Relaxed surfaces of YMoC2 (Pnma)

Miller indices refer to the conventional cell with roughly a = 5.7 Å, b = 3.4 Å, c = 10.8 Å. A slab's termination, or an adsorbate's site, needn't be the most stable one. Unless it was free, the lattice is the bulk crystal's, which may come from another functional.

A (010) slab (24 C, 12 Mo and 12 Y atoms), relaxed in RPBE:
48
Lattice="5.7326 0 0 0 10.8224 0 0 0 23.8485" pbc="T T F"
C 4.76 2.604 7.705
C 1.894 2.807 7.705
Mo 3.29 1.301 7.849
Mo 0.424 4.11 7.849
C 4.551 5.61 7.762
Y 2.455 6.786 7.77
Y 5.321 9.447 7.77
C 1.685 10.623 7.762
C 0.928 8.138 9.209
C 3.794 8.096 9.209
Mo 5.208 6.56 9.324
Mo 2.342 9.673 9.324
C 4.172 0.139 9.394
Y 0.482 1.485 9.371
Y 3.348 3.926 9.371
C 1.306 5.273 9.394
Mo 3.426 1.198 11.064
C 1.949 2.737 11.108
C 4.815 2.674 11.108
Mo 0.56 4.213 11.064
C 4.46 5.593 11.067
Y 2.387 6.905 11.057
Y 5.253 9.329 11.057
C 1.594 10.64 11.067
C 0.917 8.148 12.74
C 3.784 8.086 12.74
C 4.139 0.182 12.782
Y 0.48 1.494 12.792
Y 3.346 3.917 12.792
C 1.273 5.229 12.782
Mo 5.173 6.609 12.784
Mo 2.306 9.625 12.784
Mo 3.39 1.149 14.525
Mo 0.524 4.262 14.525
C 4.427 5.55 14.455
Y 2.385 6.897 14.478
Y 5.251 9.337 14.478
C 1.561 10.684 14.455
C 1.938 2.727 14.639
C 4.805 2.684 14.639
Mo 5.309 6.712 15.999
Mo 2.442 9.521 15.999
C 4.048 0.199 16.087
Y 0.412 1.375 16.079
Y 3.278 4.036 16.079
C 1.182 5.212 16.087
C 3.839 8.016 16.144
C 0.973 8.218 16.144

A (010) slab with CO added as an adsorbate (49 C, 24 Mo, 1 O and 24 Y atoms), relaxed in RPBE with the first 48 atoms held:
98
Lattice="-11.4651 0 0 -5.7326 -10.8224 0 0 0 23.8485" pbc="T T F"
C -12.438 -8.218 6.455
C -6.705 -8.218 6.455
C -15.304 -8.016 6.455
C -9.571 -8.016 6.455
C -12.647 -5.212 6.512
C -6.914 -5.212 6.512
Y -9.01 -4.036 6.52
Y -3.278 -4.036 6.52
Y -11.877 -1.375 6.52
Y -6.144 -1.375 6.52
C -9.78 -0.199 6.512
C -4.048 -0.199 6.512
Mo -13.908 -9.521 6.599
Mo -8.175 -9.521 6.599
Mo -11.041 -6.712 6.599
Mo -5.309 -6.712 6.599
C -10.537 -2.684 7.959
C -7.671 -2.727 7.959
C -4.805 -2.684 7.959
C -1.938 -2.727 7.959
C -13.026 -10.684 8.144
C -7.293 -10.684 8.144
Y -10.983 -9.337 8.121
Y -5.251 -9.337 8.121
Y -13.85 -6.897 8.121
Y -8.117 -6.897 8.121
C -10.16 -5.55 8.144
C -4.427 -5.55 8.144
Mo -11.989 -4.262 8.074
Mo -6.257 -4.262 8.074
Mo -9.123 -1.149 8.074
Mo -3.39 -1.149 8.074
Mo -13.772 -9.625 9.814
Mo -8.039 -9.625 9.814
Mo -10.905 -6.609 9.814
Mo -5.173 -6.609 9.814
C -12.738 -5.229 9.817
C -7.005 -5.229 9.817
Y -9.079 -3.917 9.807
Y -3.346 -3.917 9.807
Y -11.945 -1.494 9.807
Y -6.212 -1.494 9.807
C -9.872 -0.182 9.817
C -4.139 -0.182 9.817
C -15.249 -8.086 9.858
C -12.382 -8.148 9.858
C -9.516 -8.086 9.858
C -6.65 -8.148 9.858
C -13.052 -10.643 11.521
C -7.331 -10.645 11.532
Y -10.963 -9.333 11.534
Y -5.249 -9.343 11.542
Y -13.852 -6.901 11.546
Y -8.12 -6.906 11.541
C -10.197 -5.6 11.539
C -4.456 -5.576 11.511
Mo -12.03 -4.206 11.544
Mo -6.298 -4.209 11.546
C -1.96 -2.751 11.503
C -10.555 -2.688 11.486
C -7.674 -2.737 11.508
C -4.82 -2.67 11.512
Mo -9.159 -1.191 11.523
Mo -3.44 -1.209 11.546
Mo -13.794 -9.664 13.168
Mo -5.214 -6.601 13.248
C -12.768 -5.299 13.238
C -7.041 -5.275 13.19
Y -3.355 -3.976 13.246
Y -9.093 -3.933 13.224
Y -11.947 -1.492 13.238
C -9.918 -0.169 13.167
C -4.172 -0.14 13.209
Mo -8.041 -9.667 13.291
C -15.264 -8.132 13.266
Mo -10.941 -6.574 13.282
Y -6.235 -1.469 13.28
C -12.399 -8.172 13.376
C -9.506 -8.087 13.395
C -6.651 -8.149 13.373
Mo -11.921 -4.154 14.73
Mo -3.283 -1.314 14.74
Y -10.964 -9.417 14.83
Y -8.164 -6.769 14.823
C -10.253 -5.583 14.805
Mo -6.165 -4.102 14.754
Mo -9.093 -1.289 14.753
C -7.44 -10.614 14.867
Y -5.214 -9.451 14.897
C -4.613 -5.725 14.86
C -7.622 -2.816 14.882
C -1.894 -2.804 14.85
C -10.502 -2.596 14.9
C -4.754 -2.63 14.868
C -13.075 -10.549 15.013
Y -14.065 -7.025 14.97
C -14.289 -10.148 15.595
O -14.68 -9.018 16.243

A (010) slab with CO added as an adsorbate (49 C, 24 Mo, 1 O and 24 Y atoms), relaxed in RPBE with the first 48 atoms held:
98
Lattice="-11.4651 0 0 -5.7326 -10.8224 0 0 0 23.8485" pbc="T T F"
C -12.438 -8.218 6.455
C -6.705 -8.218 6.455
C -15.304 -8.016 6.455
C -9.571 -8.016 6.455
C -12.647 -5.212 6.512
C -6.914 -5.212 6.512
Y -9.01 -4.036 6.52
Y -3.278 -4.036 6.52
Y -11.877 -1.375 6.52
Y -6.144 -1.375 6.52
C -9.78 -0.199 6.512
C -4.048 -0.199 6.512
Mo -13.908 -9.521 6.599
Mo -8.175 -9.521 6.599
Mo -11.041 -6.712 6.599
Mo -5.309 -6.712 6.599
C -10.537 -2.684 7.959
C -7.671 -2.727 7.959
C -4.805 -2.684 7.959
C -1.938 -2.727 7.959
C -13.026 -10.684 8.144
C -7.293 -10.684 8.144
Y -10.983 -9.337 8.121
Y -5.251 -9.337 8.121
Y -13.85 -6.897 8.121
Y -8.117 -6.897 8.121
C -10.16 -5.55 8.144
C -4.427 -5.55 8.144
Mo -11.989 -4.262 8.074
Mo -6.257 -4.262 8.074
Mo -9.123 -1.149 8.074
Mo -3.39 -1.149 8.074
Mo -13.772 -9.625 9.814
Mo -8.039 -9.625 9.814
Mo -10.905 -6.609 9.814
Mo -5.173 -6.609 9.814
C -12.738 -5.229 9.817
C -7.005 -5.229 9.817
Y -9.079 -3.917 9.807
Y -3.346 -3.917 9.807
Y -11.945 -1.494 9.807
Y -6.212 -1.494 9.807
C -9.872 -0.182 9.817
C -4.139 -0.182 9.817
C -15.249 -8.086 9.858
C -12.382 -8.148 9.858
C -9.516 -8.086 9.858
C -6.65 -8.148 9.858
C -7.322 -10.655 11.515
C -13.067 -10.623 11.544
Y -5.249 -9.337 11.537
Y -8.127 -6.895 11.547
C -10.204 -5.597 11.546
C -4.46 -5.592 11.525
Mo -12.021 -4.229 11.538
Mo -6.293 -4.21 11.516
C -10.561 -2.674 11.495
C -7.687 -2.722 11.471
C -4.806 -2.661 11.49
C -1.942 -2.736 11.492
Mo -9.161 -1.209 11.535
Mo -3.42 -1.194 11.537
Y -10.991 -9.312 11.559
Y -13.859 -6.908 11.576
C -7.053 -5.235 13.131
Mo -5.274 -6.613 13.188
C -12.765 -5.261 13.237
Y -9.09 -3.933 13.222
Y -3.343 -3.914 13.174
Y -11.944 -1.466 13.233
Y -6.221 -1.461 13.197
C -9.899 -0.132 13.216
C -4.174 -0.128 13.189
Mo -13.817 -9.68 13.29
Mo -8.087 -9.663 13.268
C -6.668 -8.116 13.262
Mo -10.915 -6.574 13.341
C -15.297 -8.067 13.362
C -9.504 -8.082 13.433
C -12.417 -8.123 13.496
Mo -11.913 -4.131 14.746
Mo -6.167 -4.094 14.69
Mo -9.035 -1.319 14.728
Mo -3.276 -1.31 14.735
C -13.117 -10.676 14.795
C -7.465 -10.578 14.85
Y -11.041 -9.466 14.847
C -1.907 -2.79 14.844
C -4.747 -2.636 14.825
Y -5.336 -9.359 14.942
Y -7.988 -6.769 14.896
C -10.255 -5.589 14.858
C -7.634 -2.831 14.876
C -10.494 -2.626 14.88
Y -14.03 -6.935 14.959
C -5.364 -5.893 15.386
C -5.33 -7.118 15.991
O -4.251 -7.837 16.41
